Relaxed point defects in AgCu2SbS4 (I-42m)

Each is one defect in a periodic cell, named by the atoms that it adds and removes. Nearby atoms may have rearranged, and its site needn't be the most stable one. Unless it was free, the lattice is the bulk crystal's, which may come from another functional.

Ag in place of one Sb atom (Ag7Cu12S24Sb5, charge -2), loosely relaxed in r2SCAN:
48
Lattice="2.7895 -8.3684 -5.3548 2.7895 8.3684 -5.3548 8.3684 -2.7895 5.3548" pbc="T T T"
Ag 5.566 0.003 -10.664
Cu 5.488 -2.813 -8.032
S 4.212 -1.343 -6.958
S 9.754 -1.328 -6.893
S 6.914 1.355 -6.921
S 4.238 4.193 -6.868
S 6.928 -4.195 -6.838
Sb 5.567 -5.546 -5.368
Ag 2.885 -2.681 -5.422
Ag 5.586 -0.038 -5.352
Ag 8.253 2.686 -5.384
Ag 8.272 -2.644 -5.283
Ag 2.928 2.658 -5.27
Sb 5.554 5.557 -5.344
S 6.949 -6.908 -3.923
S 4.251 -4.18 -3.895
S 9.766 -4.19 -3.912
S 9.799 1.316 -3.852
S 12.501 -1.283 -3.844
S 4.3 1.304 -3.759
S 6.907 4.207 -3.846
S 4.219 6.891 -3.815
S 6.88 -1.345 -3.742
Cu 5.527 -8.307 -2.726
Cu 2.873 -5.565 -2.697
Cu 8.374 -5.561 -2.693
Cu 11.202 -2.807 -2.736
Cu 8.36 -0.091 -2.664
Cu 2.815 0.052 -2.669
Cu 11.174 2.752 -2.68
Cu 8.315 5.571 -2.656
Cu 5.672 -2.817 -2.614
Cu 5.53 2.769 -2.636
S 9.734 -6.969 -1.493
S 4.123 -1.511 -1.517
S 9.805 -1.467 -1.495
S 1.413 1.447 -1.488
S 7.06 1.431 -1.528
S 9.722 4.111 -1.479
S 7.023 -4.213 -1.399
Ag 5.594 -0.04 -0.052
Sb 8.352 -8.361 -0.034
Sb 8.395 -2.776 -0.009
Sb 8.344 2.775 0.008
S 9.741 1.383 1.418
S 9.706 -4.128 1.501
S 7.01 -1.466 1.524
Cu 8.335 0.035 2.672

Ag in place of one Sb atom (Ag7Cu12S24Sb5, charge -1, atomic moments summing to 0.8 μB), loosely relaxed in r2SCAN:
48
Lattice="2.7895 -8.3684 -5.3548 2.7895 8.3684 -5.3548 8.3684 -2.7895 5.3548" pbc="T T T"
Ag 5.563 -0.005 -10.668
Cu 5.511 -2.807 -8.023
S 4.195 -1.388 -6.937
S 9.769 -1.326 -6.907
S 6.905 1.346 -6.892
S 4.23 4.204 -6.857
S 6.922 -4.201 -6.829
Sb 5.573 -5.565 -5.367
Ag 2.853 -2.717 -5.385
Ag 5.535 -0.056 -5.362
Sb 11.133 -0.02 -5.366
Ag 8.298 2.706 -5.413
Sb 5.559 5.572 -5.351
Ag 8.325 -2.672 -5.289
Ag 2.891 2.708 -5.252
S 6.941 -6.926 -3.912
S 4.256 -4.202 -3.873
S 9.775 -4.211 -3.894
S 9.806 1.333 -3.866
S 6.906 4.208 -3.868
S 6.91 -1.331 -3.79
S 12.501 -1.301 -3.826
S 4.286 1.334 -3.791
S 4.221 6.892 -3.812
Cu 5.517 -8.3 -2.706
Cu 2.873 -5.557 -2.659
Cu 8.375 -5.573 -2.694
Cu 5.684 -2.791 -2.657
Cu 11.194 -2.818 -2.691
Cu 8.377 -0.086 -2.685
Cu 2.838 0.064 -2.671
Cu 5.525 2.78 -2.655
Cu 11.178 2.766 -2.679
Cu 8.322 5.567 -2.681
S 7.052 1.435 -1.55
S 9.704 -7.012 -1.476
S 4.133 -1.498 -1.53
S 9.785 -1.467 -1.474
S 1.419 1.442 -1.484
S 9.712 4.116 -1.481
S 7.028 -4.181 -1.441
Ag 5.597 -0.028 -0.057
Sb 8.388 -2.781 0.001
Sb 8.338 2.773 -0.006
S 9.721 1.403 1.437
S 9.717 -4.117 1.503
S 7.02 -1.456 1.507
Cu 8.344 0.032 2.678

Ag in place of one Sb atom (Ag7Cu12S24Sb5, charge -3, atomic moments summing to 0.8 μB), loosely relaxed in r2SCAN:
48
Lattice="2.7895 -8.3684 -5.3548 2.7895 8.3684 -5.3548 8.3684 -2.7895 5.3548" pbc="T T T"
Ag 5.561 -0.002 -10.655
Cu 5.536 -2.803 -8.006
S 4.214 -1.339 -6.964
S 9.772 -1.348 -6.869
S 6.928 1.356 -6.943
S 4.229 4.217 -6.869
S 6.936 -4.221 -6.829
Sb 5.549 -5.537 -5.365
Ag 2.903 -2.71 -5.431
Ag 5.597 -0.04 -5.371
Ag 8.272 2.664 -5.385
Ag 8.227 -2.641 -5.301
Ag 2.938 2.659 -5.303
Sb 5.552 5.571 -5.34
S 6.954 -6.887 -3.93
S 4.239 -4.181 -3.857
S 9.771 -4.18 -3.947
S 12.476 -1.283 -3.856
S 4.262 1.287 -3.762
S 9.787 1.323 -3.817
S 6.907 4.205 -3.849
S 4.241 6.913 -3.799
S 6.893 -1.346 -3.734
Cu 11.203 -2.818 -2.757
Cu 5.583 -8.307 -2.703
Cu 2.83 -5.583 -2.695
Cu 8.388 -5.544 -2.711
Cu 2.786 0.023 -2.67
Cu 5.517 2.769 -2.692
Cu 11.159 2.774 -2.672
Cu 8.319 5.555 -2.652
Cu 5.67 -2.82 -2.609
Cu 8.348 -0.075 -2.638
S 9.752 -6.954 -1.518
S 4.125 -1.5 -1.513
S 9.806 -1.468 -1.512
S 1.404 1.438 -1.476
S 7.028 1.445 -1.545
S 7.03 -4.213 -1.399
S 9.704 4.101 -1.449
Sb 8.338 -8.325 -0.036
Sb 8.4 -2.768 -0.017
Ag 5.612 -0.044 -0.041
Sb 8.335 2.743 0.025
S 9.772 1.393 1.438
S 9.703 -4.137 1.494
S 7.002 -1.467 1.544
Cu 8.36 0.027 2.66

Cu in place of one S atom (Ag6Cu13S23Sb6, charge +1), relaxed in r2SCAN:
48
Lattice="2.7895 -8.3684 -5.3548 2.7895 8.3684 -5.3548 8.3684 -2.7895 5.3548" pbc="T T T"
Cu 5.547 -2.733 -7.958
S 6.91 -4.268 -6.902
S 9.76 -1.452 -6.754
S 4.314 -1.284 -6.71
S 4.101 4.178 -6.737
Sb 5.519 -5.642 -5.537
Sb 5.821 0.23 -5.477
Ag 8.227 -2.852 -5.262
Sb 11.117 -0.032 -5.331
Sb 5.534 5.547 -5.343
S 6.813 -1.347 -3.878
S 4.245 1.229 -3.895
S 6.909 -6.883 -3.829
S 4.197 -4.313 -3.834
S 9.829 -4.198 -3.815
S 12.451 -1.382 -3.822
S 9.726 1.22 -3.783
S 6.85 4.173 -3.84
S 4.225 6.917 -3.813
Cu 5.952 -8.656 -2.977
Cu 2.439 -5.257 -2.945
Cu 2.806 -0.117 -2.762
Cu 5.531 -2.793 -2.689
Cu 5.517 2.69 -2.714
Cu 8.485 -5.59 -2.618
Cu 8.231 -0.099 -2.629
Cu 11.04 2.693 -2.61
Cu 8.281 5.488 -2.622
Cu 5.547 -5.579 -2.521
Cu 11.196 -2.807 -2.532
S 1.406 1.319 -1.59
S 9.734 -7.079 -1.455
S 7.018 -4.154 -1.506
S 4.096 -1.504 -1.5
S 6.952 1.405 -1.478
S 9.658 -1.506 -1.435
S 9.645 4.068 -1.412
Ag 11.077 -5.456 -0.062
Ag 5.617 -0.153 -0.041
Ag 11.124 5.55 0.007
Sb 8.346 -2.801 0.11
Ag 11.052 -0.115 0.135
Sb 8.287 2.735 0.064
Ag 5.773 -5.451 0.217
S 9.611 -4.225 1.586
S 6.966 -1.498 1.604
S 9.699 1.478 1.56
Cu 8.378 -0.023 2.662

Cu in place of one S atom (Ag6Cu13S23Sb6, charge -1), loosely relaxed in r2SCAN:
48
Lattice="2.7895 -8.3684 -5.3548 2.7895 8.3684 -5.3548 8.3684 -2.7895 5.3548" pbc="T T T"
S 6.782 -1.074 -8.86
Cu 5.478 -2.657 -7.817
Cu 6.34 0.841 -7.84
S 6.887 -4.231 -6.89
S 9.748 -1.431 -6.908
S 4.178 4.2 -6.856
S 4.129 -1.404 -6.445
Sb 5.566 -5.644 -5.447
Sb 5.7 0.17 -5.412
Ag 8.313 -2.85 -5.337
Sb 11.181 -0.179 -5.338
Ag 2.774 2.802 -5.258
Sb 5.43 5.664 -5.319
S 9.722 1.258 -3.954
S 6.847 4.128 -4.001
S 7.053 -6.833 -3.878
S 6.936 -1.296 -3.894
S 4.373 -4.265 -3.772
S 9.921 -4.122 -3.818
S 4.219 1.282 -3.844
S 12.792 -1.539 -3.613
Cu 5.935 -8.472 -2.998
Cu 2.619 -5.233 -2.993
Cu 8.253 5.476 -2.755
Cu 8.472 -5.493 -2.695
Cu 5.667 -2.749 -2.736
Cu 2.8 -0.133 -2.722
Cu 11.078 2.671 -2.736
Cu 5.529 2.757 -2.705
Cu 8.321 -0.004 -2.636
Cu 11.274 -2.787 -2.435
S 1.442 1.414 -1.66
S 9.628 -7.069 -1.508
S 7.076 -4.094 -1.542
S 4.135 -1.573 -1.544
S 9.733 -1.421 -1.462
S 6.977 1.442 -1.479
S 9.67 4.072 -1.532
Ag 5.494 -0.085 -0.076
Sb 8.383 -2.765 0.017
Sb 8.338 2.795 0.025
Ag 11.027 -5.857 0.156
Ag 5.834 -5.361 0.158
S 9.631 -4.18 1.525
S 6.972 -1.482 1.494
S 9.718 1.535 1.555
Cu 8.309 0.017 2.625
Ag 8.384 -2.805 5.145

Cu in place of one S atom (Ag6Cu13S23Sb6, charge -3), loosely relaxed in r2SCAN:
48
Lattice="2.7895 -8.3684 -5.3548 2.7895 8.3684 -5.3548 8.3684 -2.7895 5.3548" pbc="T T T"
S 6.73 -0.641 -8.646
Cu 4.988 3.168 -8.193
Cu 5.678 -2.528 -7.784
Cu 6.695 1.271 -7.579
S 9.815 -1.356 -7.008
S 3.907 4.329 -6.707
S 4.097 -1.401 -6.489
Sb 5.453 -5.181 -5.431
Ag 8.309 -2.788 -5.415
Sb 5.705 0.123 -5.405
Sb 5.369 5.699 -5.164
Ag 2.661 2.778 -5.107
Ag 3.049 -3.268 -4.951
S 7.118 -6.661 -4.132
S 7.005 4.12 -4.119
S 9.597 1.36 -4.049
S 9.905 -4.152 -3.924
S 12.407 -1.329 -3.879
S 6.796 -1.484 -3.847
S 4.223 1.244 -3.823
Cu 6.077 -8.335 -3.137
S 4.375 -4.999 -2.778
Cu 8.307 -0.081 -2.769
Cu 5.67 2.719 -2.849
Cu 11.011 2.754 -2.829
Cu 8.555 -5.591 -2.687
Cu 2.834 -0.153 -2.631
Cu 5.548 -2.96 -2.542
Cu 11.223 -2.826 -2.543
S 4.296 4.177 -1.755
S 7.037 1.423 -1.583
S 7.238 -4.145 -1.488
S 9.77 -1.385 -1.479
S 1.591 1.412 -1.464
S 9.678 4.159 -1.521
S 9.836 -7.06 -1.441
S 4.118 -1.6 -1.431
Ag 5.393 -5.731 -0.431
Sb 8.296 -8.375 -0.086
Ag 5.574 -0.068 -0.063
Sb 8.514 -2.816 0.012
Sb 8.395 2.75 -0.013
S 9.769 -4.249 1.516
S 7.136 -1.457 1.475
S 9.791 1.671 1.692
Cu 5.542 -2.854 2.523
Cu 8.575 -0.022 2.668
Ag 8.375 -2.782 5.253

Cu in place of one S atom (Ag6Cu13S23Sb6, charge -2, atomic moments summing to 0.8 μB), loosely relaxed in r2SCAN:
48
Lattice="2.7895 -8.3684 -5.3548 2.7895 8.3684 -5.3548 8.3684 -2.7895 5.3548" pbc="T T T"
S 6.808 -1.089 -8.745
Cu 5.455 -2.684 -7.776
Cu 6.338 0.845 -7.795
S 6.877 -4.253 -6.89
S 9.744 -1.433 -6.944
S 4.163 4.196 -6.883
S 4.111 -1.423 -6.399
Sb 5.56 -5.67 -5.444
Ag 8.321 -2.839 -5.372
Sb 11.223 -0.205 -5.382
Sb 5.699 0.174 -5.411
Sb 5.396 5.701 -5.353
Ag 2.789 2.812 -5.273
S 9.748 1.265 -4
S 6.825 4.145 -4.022
S 7.088 -6.828 -3.895
S 9.943 -4.094 -3.851
S 6.944 -1.301 -3.911
S 4.382 -4.267 -3.777
S 4.205 1.287 -3.836
S 12.773 -1.533 -3.484
Cu 5.952 -8.436 -3.01
Cu 2.642 -5.229 -2.981
Cu 8.256 5.459 -2.772
Cu 8.495 -5.452 -2.74
Cu 5.663 -2.744 -2.742
Cu 2.771 -0.131 -2.736
Cu 8.34 0.018 -2.685
Cu 11.068 2.683 -2.741
Cu 5.542 2.755 -2.712
Cu 11.237 -2.819 -2.377
S 9.631 -7.034 -1.565
S 7.076 -4.095 -1.573
S 4.143 -1.555 -1.58
S 1.402 1.373 -1.628
S 9.714 -1.41 -1.467
S 6.99 1.442 -1.497
S 9.696 4.094 -1.508
Ag 5.509 -0.106 -0.084
Sb 8.368 -2.767 0.005
Sb 8.356 2.793 0.014
Ag 5.816 -5.354 0.13
Ag 10.997 -5.905 0.172
S 9.621 -4.185 1.511
S 6.97 -1.49 1.507
S 9.728 1.531 1.558
Cu 8.321 0.003 2.634
Ag 8.372 -2.809 5.293

Cu in place of one Sb atom (Ag6Cu13S24Sb5, charge -2, atomic moments summing to 1.7 μB), relaxed in r2SCAN:
48
Lattice="2.7895 -8.3684 -5.3548 2.7895 8.3684 -5.3548 8.3684 -2.7895 5.3548" pbc="T T T"
Ag 5.567 -0.018 -10.684
Cu 8.267 0.055 -7.952
Cu 5.524 -2.751 -7.939
Cu 5.667 2.754 -7.934
S 9.784 -1.34 -6.881
S 6.941 -4.258 -6.84
S 4.3 -1.29 -6.77
S 4.246 4.228 -6.841
S 6.831 1.265 -6.727
Sb 5.573 -5.579 -5.362
Ag 2.855 -2.747 -5.417
Cu 5.544 -0.034 -5.377
Ag 8.325 2.731 -5.439
Ag 8.322 -2.716 -5.267
Sb 11.161 -0.044 -5.348
Ag 2.856 2.729 -5.261
S 6.821 -1.248 -3.955
S 4.34 1.251 -3.962
S 6.902 -6.939 -3.861
S 4.239 -4.246 -3.851
S 9.821 1.328 -3.874
S 6.889 4.218 -3.881
S 9.835 -4.196 -3.834
S 12.538 -1.317 -3.791
S 4.214 6.914 -3.775
Cu 5.658 -2.739 -2.753
Cu 8.313 -0.077 -2.772
Cu 2.86 0.062 -2.763
Cu 8.374 -5.572 -2.692
Cu 5.518 2.709 -2.744
Cu 8.318 5.55 -2.677
Cu 11.258 -2.801 -2.599
S 4.144 -1.461 -1.568
S 7.023 1.416 -1.594
S 9.71 -7.026 -1.482
S 7.007 -4.132 -1.494
S 9.735 -1.44 -1.5
S 1.449 1.425 -1.499
S 9.704 4.098 -1.475
Sb 8.373 -2.775 -0.022
Sb 2.777 -2.744 0.003
Ag 5.585 -0.004 -0.045
Sb 8.312 2.75 0.002
S 9.709 -4.114 1.483
S 7.013 -1.459 1.506
S 9.739 1.458 1.488
Cu 8.398 -5.599 2.671
Cu 8.367 0.016 2.667

Cu in place of one Sb atom (Ag6Cu13S24Sb5, charge -1, atomic moments summing to 0.9 μB), relaxed in r2SCAN:
48
Lattice="2.7895 -8.3684 -5.3548 2.7895 8.3684 -5.3548 8.3684 -2.7895 5.3548" pbc="T T T"
Ag 5.576 -0.006 -10.688
Cu 8.264 0.063 -7.97
Cu 5.688 2.759 -7.953
Cu 5.52 -2.757 -7.941
S 9.766 -1.335 -6.876
S 4.25 4.208 -6.851
S 6.95 -4.245 -6.838
S 4.301 -1.286 -6.779
S 6.827 1.261 -6.735
Sb 5.58 -5.593 -5.372
Ag 2.863 -2.731 -5.405
Cu 5.547 -0.034 -5.38
Sb 11.159 -0.032 -5.355
Ag 8.313 2.722 -5.427
Ag 8.326 -2.702 -5.254
Ag 2.871 2.728 -5.25
S 4.353 1.236 -3.956
S 6.906 -6.942 -3.864
S 4.249 -4.243 -3.872
S 6.805 -1.236 -3.948
S 9.813 1.321 -3.875
S 6.886 4.214 -3.883
S 9.826 -4.203 -3.835
S 12.535 -1.314 -3.801
S 4.211 6.911 -3.785
Cu 8.302 -0.087 -2.756
Cu 8.369 -5.57 -2.689
Cu 5.665 -2.732 -2.741
Cu 2.876 0.06 -2.746
Cu 5.509 2.701 -2.731
Cu 8.302 5.555 -2.673
Cu 11.251 -2.805 -2.609
S 4.142 -1.476 -1.553
S 7.029 1.423 -1.573
S 9.712 -7.018 -1.482
S 6.999 -4.139 -1.49
S 9.744 -1.441 -1.496
S 1.451 1.422 -1.52
S 9.712 4.106 -1.487
Sb 2.769 -2.76 0.005
Sb 8.358 -2.77 -0.014
Ag 5.582 -0.005 -0.038
Sb 8.333 2.766 -0.005
S 9.707 -4.115 1.475
S 7.006 -1.457 1.514
S 9.741 1.452 1.483
Cu 8.4 -5.609 2.667
Cu 8.362 0.025 2.669

Cu in place of one Sb atom (Ag6Cu13S24Sb5, charge -3, atomic moments summing to 0.9 μB), relaxed in r2SCAN:
48
Lattice="2.7895 -8.3684 -5.3548 2.7895 8.3684 -5.3548 8.3684 -2.7895 5.3548" pbc="T T T"
Ag 5.569 -0.019 -10.678
Cu 8.304 0.072 -7.987
Cu 5.653 2.744 -7.972
Cu 5.526 -2.749 -7.933
S 9.771 -1.335 -6.868
S 4.249 4.224 -6.852
S 6.952 -4.251 -6.844
S 4.319 -1.253 -6.784
S 6.839 1.267 -6.782
Sb 5.558 -5.55 -5.368
Ag 2.89 -2.717 -5.436
Cu 5.587 -0.01 -5.378
Ag 8.289 2.7 -5.421
Ag 8.284 -2.696 -5.259
Ag 2.872 2.703 -5.286
S 6.919 -6.903 -3.892
S 4.24 -4.225 -3.851
S 9.833 -4.177 -3.853
S 6.79 -1.257 -3.929
S 4.339 1.222 -3.949
S 6.887 4.2 -3.861
S 12.527 -1.313 -3.807
S 9.801 1.311 -3.848
S 4.229 6.919 -3.78
Cu 2.849 0.052 -2.755
Cu 8.379 -5.554 -2.693
Cu 5.674 -2.754 -2.707
Cu 8.285 -0.098 -2.748
Cu 5.501 2.689 -2.733
Cu 8.301 5.547 -2.653
Cu 11.265 -2.803 -2.628
S 4.138 -1.475 -1.559
S 7.012 1.404 -1.592
S 9.74 -6.982 -1.5
S 9.752 -1.444 -1.527
S 1.443 1.422 -1.5
S 9.702 4.089 -1.463
S 7.009 -4.161 -1.45
Sb 8.371 -8.375 -0.008
Sb 2.776 -2.762 0.011
Sb 8.384 -2.761 -0.024
Ag 5.588 -0.021 -0.039
Sb 8.31 2.732 0.016
S 9.695 -4.122 1.483
S 6.994 -1.467 1.534
S 9.769 1.451 1.494
Cu 8.387 -5.607 2.669
Cu 8.366 0.017 2.661

Sb in place of one S atom (Ag6Cu12S23Sb7, charge -1), loosely relaxed in r2SCAN:
48
Lattice="2.7895 -8.3684 -5.3548 2.7895 8.3684 -5.3548 8.3684 -2.7895 5.3548" pbc="T T T"
Ag 5.577 -0.009 -10.668
S 7.071 -1.325 -9.108
Cu 5.594 -2.716 -7.992
S 9.858 -1.479 -6.964
Sb 7.111 1.518 -6.993
S 6.928 -4.237 -6.868
S 4.051 4.278 -6.947
S 4.182 -1.398 -6.737
Sb 5.563 -5.549 -5.389
Ag 8.347 -2.737 -5.367
Sb 11.106 -0.11 -5.384
Sb 5.596 0.003 -5.323
Ag 2.854 2.766 -5.312
Sb 5.403 5.514 -5.324
S 7.063 -6.846 -3.997
S 4.252 -4.157 -3.899
S 9.875 -4.178 -3.862
S 6.873 -1.403 -3.8
S 12.572 -1.303 -3.815
S 4.192 1.266 -3.781
S 9.782 1.26 -3.836
S 6.851 4.198 -3.831
Cu 5.871 -8.396 -2.841
Cu 2.669 -5.368 -2.766
Cu 8.418 -5.538 -2.697
Cu 11.261 -2.775 -2.654
Cu 8.322 -0.053 -2.654
Cu 5.561 2.72 -2.652
Cu 5.544 -2.815 -2.596
Cu 2.728 -0.068 -2.636
S 9.656 -7.081 -1.524
S 7.063 -4.135 -1.49
S 9.771 -1.44 -1.502
S 1.423 1.439 -1.496
S 7.03 1.418 -1.479
S 4.044 -1.539 -1.448
S 9.708 4.144 -1.446
Ag 5.587 -0.149 -0.074
Ag 11.017 -5.643 -0.02
Sb 8.415 -2.767 -0.039
Sb 8.362 2.779 0.015
Ag 5.723 -5.445 0.181
S 9.67 -4.135 1.499
S 7.072 -1.462 1.485
S 9.744 1.488 1.521
Cu 5.632 -2.888 2.544
Cu 8.22 -5.525 2.564
Cu 8.393 0.018 2.665

Sb in place of one Ag atom (Ag5Cu12S24Sb7, charge +2), relaxed in r2SCAN:
48
Lattice="2.7895 -8.3684 -5.3548 2.7895 8.3684 -5.3548 8.3684 -2.7895 5.3548" pbc="T T T"
Sb 5.656 0.094 -10.449
Cu 5.533 -2.866 -7.962
S 6.933 -4.305 -6.851
S 4.239 -1.312 -6.919
S 9.811 -1.349 -6.858
S 6.889 1.321 -6.931
S 4.237 4.219 -6.818
Ag 2.834 -2.762 -5.405
Ag 8.334 -2.779 -5.391
Sb 5.576 0.009 -5.385
Sb 5.592 -5.562 -5.306
S 6.931 -6.941 -3.869
S 4.22 -4.223 -3.857
S 9.753 -4.235 -3.852
S 6.93 -1.311 -3.888
S 4.262 1.352 -3.867
S 12.228 -1.161 -3.806
S 9.763 1.462 -3.795
S 7.004 4.171 -3.828
S 4.387 6.67 -3.794
Cu 2.821 -0.057 -2.763
Cu 5.592 -8.401 -2.727
Cu 2.733 -5.559 -2.733
Cu 5.606 -2.777 -2.719
Cu 11.065 -2.818 -2.672
Cu 8.348 0.031 -2.689
Cu 5.632 2.76 -2.67
Cu 8.342 -5.608 -2.645
S 1.452 1.387 -1.578
S 9.728 -7.022 -1.493
S 7.014 -4.133 -1.532
S 4.169 -1.452 -1.54
S 9.679 -1.429 -1.482
S 7.07 1.474 -1.483
S 9.835 4.232 -1.406
Sb 8.201 -8.198 -0.054
Ag 5.563 -5.618 -0.108
Sb 2.944 -2.906 -0.059
Sb 8.346 -2.797 -0.027
Ag 5.577 -0.001 -0.05
Ag 11.129 -0.019 0.006
Sb 8.342 2.776 0.097
S 9.717 -4.135 1.442
S 7.011 -1.451 1.456
S 9.692 1.413 1.542
Cu 8.439 -5.54 2.718
Cu 5.593 -2.783 2.669
Cu 8.321 -0.055 2.697

Sb in place of one Cu atom (Ag6Cu11S24Sb7, charge +2), loosely relaxed in r2SCAN:
48
Lattice="2.7895 -8.3684 -5.3548 2.7895 8.3684 -5.3548 8.3684 -2.7895 5.3548" pbc="T T T"
Cu 5.57 -2.82 -8.045
S 6.97 -4.233 -6.902
S 9.812 -1.403 -6.896
S 4.259 -1.345 -6.921
S 4.076 4.393 -6.761
S 7.179 1.046 -6.609
Sb 5.649 -5.59 -5.456
Ag 2.823 -8.306 -5.379
Ag 8.362 -2.788 -5.375
Ag 2.801 2.722 -5.31
Ag 8.359 2.823 -5.29
Sb 5.544 -0.14 -5.249
S 4.415 -3.963 -4.061
S 12.258 -1.486 -3.986
S 9.769 -4.271 -3.88
S 4.179 6.927 -3.875
S 6.892 -6.888 -3.848
S 6.985 -1.381 -3.792
S 4.287 1.343 -3.825
S 9.817 1.345 -3.794
S 6.912 4.251 -3.834
Cu 5.663 -8.465 -2.803
Sb 2.861 -5.616 -2.682
Cu 8.362 -5.602 -2.67
Cu 2.789 0.018 -2.692
Cu 5.634 2.774 -2.655
Cu 11.045 -2.892 -2.605
Cu 5.651 -2.748 -2.558
Cu 8.373 0.001 -2.646
S 9.721 -7.063 -1.532
S 7.034 -4.186 -1.457
S 9.705 -1.456 -1.461
S 4.139 -1.423 -1.507
S 7.047 1.439 -1.481
S 1.442 1.457 -1.531
S 9.706 4.169 -1.463
Sb 8.241 -8.299 -0.094
Ag 11.041 -5.487 -0.114
Sb 8.335 -2.775 0.008
Ag 5.562 0.036 -0.004
Sb 8.37 2.795 0.007
Sb 2.838 -2.706 0.056
S 9.706 -4.095 1.491
S 7.009 -1.431 1.488
S 9.711 1.444 1.487
Cu 8.296 -5.489 2.633
Cu 5.605 -2.813 2.649
Cu 8.384 -0.008 2.639
